Relaxed crystal structures

BaAl2O4 (Pnma), relaxed in r2SCAN:
{"group": "Pnma", "cell": {"a": 11.156, "b": 2.941, "c": 10.273}, "sites": [["Ba", "4c", 0.2524, 0.25, 0.1503], ["Al", "4c", 0.0481, 0.25, 0.3881], ["Al", "4c", 0.0399, 0.25, 0.8937], ["O", "4c", 0.068, 0.25, 0.5698], ["O", "4c", 0.3493, 0.25, 0.8424], ["O", "4c", 0.4027, 0.25, 0.509], ["O", "4c", 0.4712, 0.25, 0.2865]]}

BaAl2O4 (Pnma), relaxed in r2SCAN:
{"group": "Pnma", "cell": {"a": 9.163, "b": 2.928, "c": 12.281}, "sites": [["Ba", "4c", 0.2363, 0.25, 0.179], ["Al", "4c", 0.0878, 0.25, 0.428], ["Al", "4c", 0.0834, 0.25, 0.9171], ["O", "4c", 0.0594, 0.25, 0.5747], ["O", "4c", 0.2992, 0.25, 0.8851], ["O", "4c", 0.3864, 0.25, 0.5233], ["O", "4c", 0.4507, 0.25, 0.3218]]}

BaIn2O4 (P6322), relaxed in r2SCAN:
{"group": "P6_322", "cell": {"a": 5.758, "c": 9.399}, "sites": [["Ba", "2b", 0, 0, 0.25], ["In", "4f", "1/3", "2/3", 0.0373], ["O", "2c", "1/3", "2/3", 0.25], ["O", "6g", 0.6995, 0, 0]]}

SrIn2O4 (P6322), relaxed in r2SCAN:
{"group": "P6_322", "cell": {"a": 5.716, "c": 8.925}, "sites": [["Sr", "2b", 0, 0, 0.25], ["In", "4f", "1/3", "2/3", 0.0282], ["O", "2c", "1/3", "2/3", 0.25], ["O", "6g", 0.71, 0, 0]]}
